Relaxed structures from a DFT study of Te on Cu's site at the extrinsic stacking fault on (111) in Cu (Fm-3m)

They can include metastable forms and reference structures, such as a clean host or a free molecule. Learned potentials proposed many of the starting structures, and made any amorphous part.

A guest at one site (Cu155Te), relaxed in r2SCAN:
156
Lattice="7.5852 -4.3793 0 0 8.7586 0 0 0 26.8477" pbc="T T T"
Cu 5.057 -2.92 2.047
Cu 7.584 -2.92 2.046
Cu 3.793 -0.731 2.046
Cu 6.321 -0.73 2.046
Cu 2.528 1.46 2.043
Cu 5.058 1.46 2.046
Cu 6.321 3.65 2.046
Cu 1.264 3.65 2.046
Cu 3.793 3.65 2.046
Cu 0 5.839 2.047
Cu 2.528 5.839 2.046
Cu 1.264 8.028 2.046
Cu 6.321 -3.649 4.103
Cu 2.528 -1.461 4.1
Cu 5.057 -1.459 4.103
Cu 1.265 0.73 4.098
Cu 3.792 0.73 4.098
Cu 6.321 0.73 4.103
Cu -0.001 2.92 4.1
Cu 2.528 2.919 4.098
Cu 5.057 2.92 4.1
Cu 1.264 5.109 4.103
Cu 3.792 5.109 4.103
Cu 0 7.299 4.103
Cu 6.319 -2.187 6.159
Cu 0.004 0.002 6.157
Cu 2.528 0 6.153
Cu 5.053 0.002 6.157
Cu 7.582 0 6.159
Cu 1.264 2.19 6.153
Cu 3.793 2.19 6.153
Cu 6.323 2.192 6.159
Cu 2.528 4.375 6.157
Cu 5.06 4.38 6.159
Cu 1.265 6.566 6.159
Cu 3.791 6.566 6.159
Cu 5.057 -2.92 8.219
Cu 7.576 -2.91 8.208
Cu 3.789 -0.743 8.208
Cu 6.311 -0.724 8.215
Cu 2.528 1.46 8.202
Cu 5.066 1.469 8.208
Cu 1.252 3.653 8.208
Cu 3.805 3.653 8.208
Cu 6.331 3.655 8.215
Cu 0 5.839 8.219
Cu 2.528 5.827 8.215
Cu 1.267 8.016 8.208
Cu 1.218 0.703 10.214
Cu 3.839 0.703 10.214
Cu 2.528 2.973 10.214
Cu 5.066 -1.468 10.293
Cu 7.574 -1.453 10.28
Cu 6.333 0.726 10.293
Cu 5.068 2.926 10.28
Cu 7.576 2.911 10.293
Cu 1.262 5.121 10.293
Cu 3.795 5.121 10.293
Cu 6.309 5.105 10.293
Cu 2.528 7.285 10.28
Cu 5.057 -2.92 12.387
Cu 7.495 -2.92 12.387
Cu 3.838 -0.808 12.387
Cu 6.321 -0.73 12.387
Te 2.528 1.46 12.387
Cu 5.147 1.46 12.387
Cu 6.321 3.649 12.387
Cu 1.219 3.728 12.387
Cu 3.838 3.728 12.387
Cu 0 5.839 12.387
Cu 2.528 5.839 12.387
Cu 1.219 7.95 12.387
Cu 6.309 -2.186 14.48
Cu 5.068 -0.007 14.493
Cu 7.576 0.008 14.48
Cu 6.333 2.193 14.48
Cu 2.528 4.393 14.493
Cu 5.066 4.387 14.48
Cu 7.574 4.373 14.493
Cu 1.262 6.557 14.48
Cu 3.795 6.557 14.48
Cu 2.528 -0.054 14.559
Cu 1.218 2.216 14.559
Cu 3.839 2.216 14.559
Cu 5.057 -2.92 16.554
Cu 7.576 -2.929 16.565
Cu 3.805 -0.734 16.565
Cu 6.331 -0.736 16.558
Cu 2.528 1.46 16.571
Cu 5.066 1.451 16.565
Cu 6.311 3.643 16.558
Cu 1.267 3.662 16.565
Cu 3.789 3.662 16.565
Cu 0 5.839 16.554
Cu 2.528 5.851 16.558
Cu 1.252 8.025 16.565
Cu 2.528 -1.455 18.616
Cu 5.06 -1.46 18.614
Cu 1.264 0.73 18.62
Cu 3.793 0.73 18.62
Cu 6.323 0.728 18.614
Cu 0.004 2.917 18.616
Cu 2.528 2.92 18.62
Cu 5.053 2.917 18.616
Cu 7.582 2.919 18.614
Cu 1.265 5.112 18.614
Cu 3.791 5.112 18.614
Cu 6.319 5.107 18.614
Cu 3.792 -2.189 20.67
Cu 6.321 -2.19 20.67
Cu -0.001 0 20.673
Cu 2.528 0.001 20.675
Cu 5.057 0 20.673
Cu 1.265 2.189 20.675
Cu 3.792 2.189 20.675
Cu 6.321 2.19 20.67
Cu 0 4.379 20.67
Cu 2.528 4.38 20.673
Cu 5.057 4.379 20.67
Cu 1.264 6.569 20.67
Cu 5.057 -2.92 22.726
Cu 7.584 -2.919 22.727
Cu 3.793 -0.731 22.727
Cu 6.321 -0.73 22.727
Cu 2.528 1.46 22.73
Cu 5.058 1.46 22.727
Cu 6.321 3.649 22.727
Cu 1.264 3.65 22.727
Cu 3.793 3.65 22.727
Cu 0 5.839 22.726
Cu 2.528 5.839 22.727
Cu 1.264 8.028 22.727
Cu 6.321 -3.65 24.782
Cu 5.057 -1.46 24.782
Cu 7.584 -1.459 24.783
Cu 1.263 0.729 24.783
Cu 3.793 0.729 24.783
Cu 6.321 0.73 24.782
Cu 2.528 2.92 24.783
Cu 5.058 2.92 24.783
Cu 1.264 5.11 24.782
Cu 3.793 5.11 24.782
Cu 0 7.299 24.782
Cu 2.528 7.298 24.783
Cu 3.793 -2.19 26.838
Cu 6.321 -2.189 26.838
Cu 2.528 -0.001 26.838
Cu 5.058 0 26.837
Cu 1.263 2.19 26.838
Cu 3.793 2.19 26.838
Cu 6.321 2.19 26.838
Cu 0 4.379 26.838
Cu 2.528 4.38 26.837
Cu 5.057 4.379 26.838
Cu 7.584 4.379 26.837
Cu 1.264 6.569 26.838

A guest at one site (Cu155Te), relaxed in r2SCAN:
156
Lattice="7.5852 -4.3793 0 0 8.7586 0 0 0 26.8477" pbc="T T T"
Cu 5.055 -2.918 2.038
Cu 7.584 -2.919 2.031
Cu 3.791 -0.729 2.036
Cu 6.319 -0.73 2.038
Cu 2.529 1.46 2.031
Cu 5.058 1.461 2.038
Cu 1.264 3.648 2.036
Cu 3.795 3.65 2.038
Cu 6.322 3.65 2.036
Cu 0.001 5.837 2.038
Cu 2.528 5.837 2.038
Cu 1.264 8.028 2.031
Cu 6.321 -3.647 4.088
Cu 5.05 -1.456 4.095
Cu 7.583 -1.461 4.088
Cu 1.264 0.73 4.079
Cu 3.793 0.733 4.088
Cu 6.321 0.73 4.099
Cu 2.531 2.918 4.088
Cu 5.063 2.923 4.095
Cu 1.264 5.101 4.095
Cu 3.793 5.109 4.099
Cu 0.002 7.297 4.088
Cu 2.526 7.297 4.088
Cu 6.303 -2.179 6.138
Cu 2.531 -0.001 6.134
Cu 1.264 2.192 6.134
Cu 3.81 2.2 6.138
Cu 7.583 4.378 6.134
Cu 1.264 6.548 6.138
Cu 5.053 0.007 6.158
Cu 7.581 -0.007 6.158
Cu 6.329 2.19 6.158
Cu 2.533 4.372 6.158
Cu 5.061 4.387 6.158
Cu 3.784 6.569 6.158
Cu 7.538 -2.892 8.143
Cu 2.576 1.487 8.143
Cu 1.264 7.974 8.143
Cu 5.043 -2.912 8.223
Cu 3.8 -0.734 8.219
Cu 6.308 -0.722 8.223
Cu 5.07 1.467 8.223
Cu 6.314 3.645 8.219
Cu 1.264 3.658 8.219
Cu 3.806 3.657 8.223
Cu 0 5.824 8.223
Cu 2.528 5.824 8.223
Cu 5.051 -1.456 10.32
Cu 7.532 -1.384 10.32
Te 1.264 0.73 10.317
Cu 3.885 0.738 10.32
Cu 6.321 0.73 10.32
Cu 7.546 2.836 10.32
Cu 5.063 2.923 10.32
Cu 2.581 2.995 10.32
Cu 1.264 5.102 10.32
Cu 3.793 5.109 10.32
Cu 6.229 5.117 10.32
Cu 2.567 7.215 10.32
Cu 5.044 -2.912 12.416
Cu 3.8 -0.734 12.418
Cu 6.308 -0.722 12.416
Cu 5.07 1.467 12.416
Cu 6.314 3.645 12.418
Cu 1.264 3.658 12.418
Cu 3.805 3.657 12.416
Cu 0 5.824 12.416
Cu 2.529 5.824 12.416
Cu 7.538 -2.892 12.491
Cu 2.575 1.487 12.491
Cu 1.264 7.974 12.491
Cu 6.305 -2.18 14.504
Cu 2.531 -0.002 14.504
Cu 5.054 0.006 14.485
Cu 7.581 -0.005 14.485
Cu 1.264 2.193 14.504
Cu 3.809 2.199 14.504
Cu 6.327 2.189 14.485
Cu 2.532 4.374 14.485
Cu 5.059 4.385 14.485
Cu 7.582 4.378 14.504
Cu 1.264 6.55 14.504
Cu 3.786 6.568 14.485
Cu 7.583 -2.919 16.557
Cu 3.794 -0.731 16.552
Cu 6.321 -0.728 16.555
Cu 2.53 1.461 16.557
Cu 5.058 1.459 16.555
Cu 7.584 1.459 16.555
Cu 6.319 3.648 16.552
Cu 1.264 3.651 16.552
Cu 3.793 3.651 16.555
Cu 2.53 5.838 16.555
Cu 5.056 5.838 16.555
Cu 1.264 8.027 16.557
Cu 6.321 -3.65 18.609
Cu 2.529 -1.46 18.609
Cu 5.057 -1.46 18.609
Cu 1.264 0.73 18.609
Cu 3.793 0.73 18.609
Cu 6.321 0.73 18.609
Cu 0 2.92 18.609
Cu 2.528 2.92 18.609
Cu 5.057 2.92 18.609
Cu 1.264 5.109 18.609
Cu 3.793 5.109 18.609
Cu 0 7.299 18.609
Cu 3.793 -2.19 20.664
Cu 6.32 -2.189 20.663
Cu 0 0 20.663
Cu 2.528 0 20.663
Cu 5.057 0 20.664
Cu 1.264 2.19 20.663
Cu 3.793 2.19 20.663
Cu 6.321 2.189 20.664
Cu 0 4.38 20.664
Cu 2.528 4.38 20.664
Cu 5.057 4.379 20.664
Cu 1.264 6.568 20.663
Cu 5.056 -2.919 22.719
Cu 7.584 -2.919 22.718
Cu 3.792 -0.73 22.718
Cu 6.32 -0.73 22.719
Cu 2.529 1.46 22.718
Cu 5.057 1.46 22.719
Cu 1.264 3.649 22.718
Cu 3.793 3.649 22.719
Cu 6.321 3.65 22.718
Cu 0 5.838 22.719
Cu 2.528 5.838 22.719
Cu 1.264 8.028 22.718
Cu 6.32 -3.649 24.773
Cu 2.528 -1.46 24.773
Cu 5.056 -1.459 24.774
Cu 1.264 0.73 24.772
Cu 3.793 0.73 24.773
Cu 6.321 0.73 24.774
Cu 0 2.92 24.773
Cu 2.529 2.92 24.773
Cu 5.057 2.92 24.774
Cu 1.264 5.108 24.774
Cu 3.793 5.109 24.774
Cu 0 7.298 24.773
Cu 3.792 -2.19 26.83
Cu 6.319 -2.189 26.828
Cu -0.001 0 26.826
Cu 2.529 0 26.826
Cu 5.057 0.001 26.83
Cu 1.264 2.19 26.826
Cu 3.794 2.191 26.828
Cu 6.322 2.189 26.83
Cu -0.001 4.379 26.83
Cu 2.529 4.379 26.83
Cu 5.057 4.38 26.83
Cu 1.264 6.567 26.828

A guest at one site (Cu155Te), relaxed in r2SCAN:
156
Lattice="7.5852 -4.3793 0 0 8.7586 0 0 0 26.8477" pbc="T T T"
Cu 5.057 -2.92 2.033
Cu 1.267 -0.732 2.024
Cu 3.79 -0.732 2.024
Cu 6.313 -0.725 2.032
Cu 0 1.463 2.024
Cu 2.528 1.46 2.014
Cu 5.057 1.463 2.024
Cu 1.261 3.648 2.024
Cu 3.796 3.648 2.024
Cu 6.329 3.654 2.032
Cu 0 5.839 2.033
Cu 2.528 5.83 2.032
Cu 6.324 -3.642 4.094
Cu 5.049 -1.461 4.094
Cu 7.567 -1.449 4.075
Cu 1.262 0.729 4.068
Cu 3.795 0.729 4.068
Cu 6.318 0.737 4.094
Cu 2.528 2.922 4.068
Cu 5.075 2.93 4.075
Cu 1.259 5.103 4.094
Cu 3.798 5.103 4.094
Cu 0.008 7.298 4.094
Cu 2.528 7.278 4.075
Cu 2.528 -0.055 6.079
Cu 1.217 2.217 6.079
Cu 3.84 2.217 6.079
Cu 6.309 -2.183 6.162
Cu 5.066 -0.005 6.151
Cu 7.573 0.008 6.162
Cu 6.333 2.196 6.162
Cu 2.528 4.39 6.151
Cu 5.069 4.387 6.162
Cu 7.576 4.374 6.151
Cu 1.264 6.555 6.162
Cu 3.793 6.555 6.162
Cu 5.057 -2.92 8.252
Cu 7.494 -2.918 8.252
Cu 3.837 -0.81 8.252
Cu 6.319 -0.729 8.252
Te 2.528 1.46 8.255
Cu 5.148 1.462 8.252
Cu 1.217 3.728 8.252
Cu 3.84 3.728 8.252
Cu 6.323 3.65 8.252
Cu 0 5.839 8.252
Cu 2.528 5.837 8.252
Cu 1.22 7.949 8.252
Cu 5.066 -1.468 10.347
Cu 6.332 0.726 10.347
Cu 7.576 2.912 10.347
Cu 1.262 5.121 10.347
Cu 3.795 5.121 10.347
Cu 6.31 5.106 10.347
Cu 7.573 -1.453 10.36
Cu 1.217 0.703 10.426
Cu 3.84 0.703 10.426
Cu 5.069 2.927 10.36
Cu 2.528 2.974 10.426
Cu 2.528 7.284 10.36
Cu 5.057 -2.92 12.42
Cu 7.576 -2.911 12.43
Cu 3.79 -0.742 12.43
Cu 6.31 -0.724 12.424
Cu 2.528 1.46 12.435
Cu 5.066 1.468 12.43
Cu 1.252 3.653 12.43
Cu 3.805 3.653 12.43
Cu 6.331 3.655 12.424
Cu 0 5.839 12.42
Cu 2.528 5.827 12.424
Cu 1.267 8.016 12.43
Cu 6.319 -2.187 14.484
Cu 0.004 0.002 14.485
Cu 2.528 -0.001 14.488
Cu 5.053 0.002 14.485
Cu 7.582 0 14.484
Cu 1.264 2.19 14.488
Cu 3.793 2.19 14.488
Cu 6.323 2.192 14.484
Cu 2.528 4.375 14.485
Cu 5.06 4.38 14.484
Cu 1.265 6.566 14.484
Cu 3.791 6.566 14.484
Cu 5.057 -2.92 16.545
Cu 7.584 -2.919 16.546
Cu 3.792 -0.731 16.546
Cu 6.319 -0.729 16.545
Cu 2.528 1.46 16.544
Cu 5.058 1.461 16.546
Cu 1.263 3.65 16.546
Cu 3.794 3.65 16.546
Cu 6.323 3.65 16.545
Cu 0 5.839 16.545
Cu 2.528 5.837 16.545
Cu 1.265 8.027 16.546
Cu 6.321 -3.649 18.6
Cu 5.056 -1.46 18.6
Cu 7.584 -1.459 18.599
Cu 1.264 0.73 18.598
Cu 3.793 0.73 18.598
Cu 6.321 0.73 18.6
Cu 2.528 2.92 18.598
Cu 5.058 2.92 18.599
Cu 1.264 5.109 18.6
Cu 3.793 5.109 18.6
Cu 0 7.299 18.6
Cu 2.528 7.297 18.599
Cu 6.321 -2.189 20.655
Cu 0 0 20.654
Cu 2.528 -0.001 20.653
Cu 5.057 0 20.654
Cu 7.584 0 20.655
Cu 1.263 2.19 20.653
Cu 3.793 2.19 20.653
Cu 6.321 2.191 20.655
Cu 2.528 4.38 20.654
Cu 5.058 4.379 20.655
Cu 1.265 6.568 20.655
Cu 3.792 6.568 20.655
Cu 5.057 -2.92 22.709
Cu 1.264 -0.731 22.708
Cu 3.792 -0.731 22.708
Cu 6.32 -0.729 22.71
Cu -0.001 1.46 22.708
Cu 2.528 1.46 22.707
Cu 5.057 1.46 22.708
Cu 1.263 3.65 22.708
Cu 3.793 3.65 22.708
Cu 6.322 3.65 22.71
Cu 0 5.839 22.709
Cu 2.528 5.838 22.71
Cu 6.321 -3.649 24.765
Cu 5.056 -1.46 24.765
Cu 7.584 -1.459 24.764
Cu 1.264 0.73 24.762
Cu 3.792 0.73 24.762
Cu 6.321 0.731 24.765
Cu 2.528 2.919 24.762
Cu 5.058 2.92 24.764
Cu 1.264 5.109 24.765
Cu 3.793 5.109 24.765
Cu 0.001 7.299 24.765
Cu 2.528 7.297 24.764
Cu 6.319 -2.188 26.822
Cu 0.001 0.001 26.819
Cu 2.528 -0.001 26.815
Cu 5.055 0.001 26.819
Cu 7.583 0 26.822
Cu 1.263 2.19 26.815
Cu 3.793 2.19 26.815
Cu 6.323 2.192 26.822
Cu 2.528 4.378 26.819
Cu 5.059 4.38 26.822
Cu 1.265 6.567 26.822
Cu 3.792 6.567 26.822

A guest at one site (Cu155Te), relaxed in r2SCAN:
156
Lattice="7.5852 -4.3793 0 0 8.7586 0 0 0 26.8477" pbc="T T T"
Cu 5.057 -2.92 2.059
Cu 7.494 -2.92 2.059
Cu 3.838 -0.809 2.059
Cu 6.321 -0.73 2.059
Te 2.528 1.46 2.059
Cu 5.148 1.46 2.059
Cu 6.321 3.649 2.059
Cu 1.218 3.729 2.059
Cu 3.838 3.729 2.059
Cu 0 5.839 2.059
Cu 2.528 5.839 2.059
Cu 1.218 7.949 2.059
Cu 5.068 -1.467 4.149
Cu 6.333 0.724 4.149
Cu 7.574 2.912 4.149
Cu 1.263 5.123 4.149
Cu 3.794 5.123 4.149
Cu 6.309 5.103 4.149
Cu 7.575 -1.454 4.16
Cu 1.216 0.702 4.233
Cu 3.84 0.702 4.233
Cu 5.066 2.925 4.16
Cu 2.528 2.975 4.233
Cu 2.528 7.288 4.16
Cu 3.798 -2.183 6.217
Cu 6.324 -2.197 6.217
Cu 2.528 -0.003 6.243
Cu 5.075 -0.011 6.237
Cu 1.262 2.191 6.243
Cu 3.795 2.191 6.243
Cu 6.318 2.182 6.217
Cu 0.008 4.38 6.217
Cu 2.528 4.401 6.237
Cu 5.049 4.38 6.217
Cu 7.567 4.369 6.237
Cu 1.259 6.575 6.217
Cu 5.057 -2.92 8.277
Cu 1.261 -0.729 8.285
Cu 3.795 -0.729 8.285
Cu 6.329 -0.734 8.278
Cu 0 1.457 8.285
Cu 2.528 1.46 8.295
Cu 5.057 1.457 8.285
Cu 6.313 3.645 8.278
Cu 1.267 3.651 8.285
Cu 3.79 3.651 8.285
Cu 0 5.839 8.277
Cu 2.528 5.848 8.278
Cu 2.528 -1.458 10.344
Cu 5.059 -1.46 10.34
Cu 1.263 0.729 10.347
Cu 3.794 0.729 10.347
Cu 6.323 0.728 10.34
Cu 0.002 2.919 10.344
Cu 2.528 2.921 10.347
Cu 5.055 2.919 10.344
Cu 7.582 2.919 10.34
Cu 1.265 5.112 10.34
Cu 3.792 5.112 10.34
Cu 6.319 5.107 10.34
Cu 5.057 -2.92 12.401
Cu 7.584 -2.92 12.401
Cu 3.794 -0.731 12.401
Cu 6.321 -0.73 12.4
Cu 2.528 1.46 12.403
Cu 5.058 1.46 12.401
Cu 6.321 3.649 12.4
Cu 1.264 3.651 12.401
Cu 3.793 3.651 12.401
Cu 0 5.839 12.401
Cu 2.528 5.84 12.4
Cu 1.263 8.027 12.401
Cu 6.321 -2.189 14.459
Cu -0.001 0 14.459
Cu 2.528 -0.001 14.459
Cu 5.057 0 14.459
Cu 7.584 0 14.459
Cu 1.263 2.19 14.459
Cu 3.794 2.19 14.459
Cu 6.321 2.191 14.459
Cu 2.528 4.38 14.459
Cu 5.058 4.379 14.459
Cu 1.265 6.568 14.459
Cu 3.792 6.568 14.459
Cu 5.057 -2.92 16.518
Cu 7.584 -2.919 16.518
Cu 3.793 -0.731 16.518
Cu 6.32 -0.73 16.519
Cu 2.528 1.46 16.516
Cu 5.058 1.46 16.518
Cu 1.263 3.65 16.518
Cu 3.793 3.65 16.518
Cu 6.322 3.65 16.519
Cu 0 5.839 16.518
Cu 2.528 5.838 16.519
Cu 1.264 8.028 16.518
Cu 6.321 -3.649 18.573
Cu 5.056 -1.46 18.573
Cu 7.584 -1.459 18.572
Cu 1.264 0.73 18.569
Cu 3.793 0.73 18.569
Cu 6.321 0.73 18.573
Cu 2.528 2.92 18.569
Cu 5.058 2.92 18.572
Cu 1.264 5.109 18.573
Cu 3.793 5.109 18.573
Cu 0.001 7.299 18.573
Cu 2.528 7.297 18.572
Cu 6.319 -2.188 20.629
Cu 0.002 0.001 20.626
Cu 2.528 -0.001 20.622
Cu 5.055 0.001 20.626
Cu 7.583 0 20.629
Cu 1.264 2.19 20.622
Cu 3.793 2.19 20.622
Cu 6.322 2.192 20.629
Cu 2.528 4.378 20.626
Cu 5.059 4.38 20.629
Cu 1.265 6.567 20.629
Cu 3.792 6.567 20.629
Cu 5.057 -2.92 22.687
Cu 1.267 -0.732 22.679
Cu 3.79 -0.732 22.679
Cu 6.313 -0.725 22.686
Cu 0 1.463 22.679
Cu 2.528 1.46 22.669
Cu 5.057 1.463 22.679
Cu 1.261 3.648 22.679
Cu 3.796 3.648 22.679
Cu 6.329 3.654 22.686
Cu 0 5.839 22.687
Cu 2.528 5.83 22.686
Cu 6.324 -3.642 24.748
Cu 5.048 -1.461 24.748
Cu 7.567 -1.449 24.728
Cu 1.262 0.729 24.722
Cu 3.795 0.729 24.722
Cu 6.318 0.738 24.748
Cu 2.528 2.922 24.722
Cu 5.075 2.93 24.728
Cu 1.259 5.103 24.748
Cu 3.798 5.103 24.748
Cu 0.008 7.298 24.748
Cu 2.528 7.277 24.728
Cu 2.528 -0.055 26.732
Cu 1.216 2.217 26.732
Cu 3.84 2.217 26.732
Cu 6.308 -2.184 26.816
Cu 5.067 -0.006 26.805
Cu 7.574 0.008 26.816
Cu 6.333 2.196 26.816
Cu 2.528 4.391 26.805
Cu 5.068 4.387 26.816
Cu 7.575 4.374 26.805
Cu 1.263 6.555 26.816
Cu 3.794 6.555 26.816

A guest at one site (Cu155Te), relaxed in r2SCAN:
156
Lattice="7.5852 -4.3793 0 0 8.7586 0 0 0 26.8477" pbc="T T T"
Cu 5.047 -2.914 2.097
Cu 3.805 -0.736 2.086
Cu 6.32 -0.716 2.086
Cu 2.538 1.465 2.097
Cu 5.045 1.452 2.086
Cu 3.78 3.643 2.086
Cu 1.265 3.663 2.086
Cu 0 5.828 2.097
Cu 2.54 5.831 2.086
Cu 1.312 -0.758 2.169
Cu 0 1.515 2.169
Cu 6.273 3.622 2.169
Cu 6.319 -3.648 4.179
Cu 2.547 -1.47 4.173
Cu 5.065 -1.459 4.153
Cu 1.267 0.731 4.179
Cu 3.789 0.722 4.153
Cu 6.316 0.737 4.153
Cu 0 2.941 4.173
Cu 2.52 2.921 4.153
Cu 5.038 2.909 4.173
Cu 1.269 5.116 4.153
Cu 3.796 5.102 4.153
Cu 0 7.296 4.179
Cu 3.8 -2.194 6.215
Cu 6.323 -2.188 6.222
Cu 0 0 6.232
Cu 2.529 -0.003 6.222
Cu 5.057 0 6.214
Cu 1.262 2.192 6.222
Cu 3.785 2.185 6.215
Cu 6.318 2.191 6.222
Cu 0 4.388 6.215
Cu 2.528 4.379 6.214
Cu 5.056 4.376 6.222
Cu 1.267 6.57 6.222
Cu 5.058 -2.92 8.274
Cu 1.265 -0.73 8.278
Cu 3.794 -0.732 8.271
Cu 6.322 -0.727 8.271
Cu 0 1.461 8.278
Cu 2.527 1.459 8.274
Cu 5.054 1.459 8.271
Cu 3.791 3.647 8.271
Cu 6.32 3.649 8.278
Cu 1.263 3.652 8.271
Cu 0 5.841 8.274
Cu 2.531 5.839 8.271
Cu 6.321 -3.65 10.335
Cu 2.53 -1.461 10.334
Cu 5.058 -1.46 10.332
Cu 1.264 0.73 10.335
Cu 3.792 0.729 10.332
Cu 6.32 0.731 10.332
Cu 0 2.922 10.334
Cu 2.527 2.92 10.332
Cu 5.055 2.918 10.334
Cu 1.265 5.11 10.332
Cu 3.793 5.108 10.332
Cu 0 7.299 10.335
Cu 5.056 -2.919 12.391
Cu 1.265 -0.73 12.392
Cu 3.793 -0.731 12.391
Cu 6.321 -0.729 12.391
Cu 0 1.461 12.392
Cu 2.529 1.46 12.391
Cu 5.056 1.46 12.391
Cu 3.792 3.649 12.391
Cu 6.32 3.649 12.392
Cu 1.264 3.65 12.391
Cu 0 5.838 12.391
Cu 2.529 5.839 12.391
Cu 6.32 -2.189 14.449
Cu 0 0 14.448
Cu 2.529 0.001 14.449
Cu 5.057 0 14.449
Cu 1.265 2.19 14.449
Cu 6.321 2.189 14.449
Cu 2.528 4.379 14.449
Cu 5.056 4.38 14.449
Cu 1.264 6.568 14.449
Cu 3.792 -2.189 14.45
Cu 3.793 2.19 14.45
Cu 0 4.378 14.45
Cu 5.055 -2.919 16.509
Cu 1.264 -0.73 16.506
Cu 3.793 -0.729 16.51
Cu 6.32 -0.73 16.51
Cu 0 1.46 16.506
Cu 2.53 1.461 16.509
Cu 5.057 1.459 16.51
Cu 1.265 3.649 16.51
Cu 6.321 3.649 16.506
Cu 3.793 3.65 16.51
Cu 0 5.837 16.509
Cu 2.528 5.839 16.51
Cu 6.32 -3.649 18.558
Cu 2.527 -1.459 18.562
Cu 5.054 -1.459 18.565
Cu 1.265 0.73 18.558
Cu 3.794 0.732 18.565
Cu 6.322 0.727 18.565
Cu 0 2.918 18.562
Cu 2.531 2.92 18.565
Cu 5.058 2.92 18.562
Cu 1.263 5.107 18.565
Cu 3.791 5.111 18.565
Cu 0 7.298 18.558
Cu 3.785 -2.185 20.622
Cu 6.318 -2.191 20.615
Cu 0 0 20.605
Cu 2.529 0.003 20.615
Cu 5.057 0 20.624
Cu 1.267 2.188 20.615
Cu 3.8 2.194 20.622
Cu 6.323 2.188 20.615
Cu 0 4.37 20.622
Cu 2.528 4.379 20.624
Cu 5.056 4.382 20.615
Cu 1.262 6.567 20.615
Cu 5.038 -2.909 22.664
Cu 1.267 -0.731 22.658
Cu 3.789 -0.722 22.684
Cu 6.316 -0.737 22.684
Cu 0 1.462 22.658
Cu 2.547 1.47 22.664
Cu 5.065 1.459 22.684
Cu 1.269 3.643 22.684
Cu 6.319 3.648 22.658
Cu 3.796 3.657 22.684
Cu 0 5.818 22.664
Cu 2.52 5.838 22.684
Cu 6.273 -3.622 24.668
Cu 2.538 -1.465 24.741
Cu 1.312 0.758 24.668
Cu 0 2.931 24.741
Cu 5.047 2.914 24.741
Cu 0 7.244 24.668
Cu 5.045 -1.452 24.752
Cu 3.805 0.736 24.752
Cu 6.32 0.716 24.752
Cu 2.54 2.927 24.752
Cu 1.265 5.095 24.752
Cu 3.78 5.115 24.752
Cu 3.793 -2.19 26.842
Cu 6.275 -2.11 26.842
Te 0 0 26.843
Cu 2.62 0 26.842
Cu 5.057 0 26.843
Cu 6.275 2.11 26.842
Cu 3.793 2.19 26.842
Cu 1.31 2.269 26.842
Cu 0 4.379 26.842
Cu 2.528 4.379 26.843
Cu 4.965 4.379 26.842
Cu 1.31 6.49 26.842
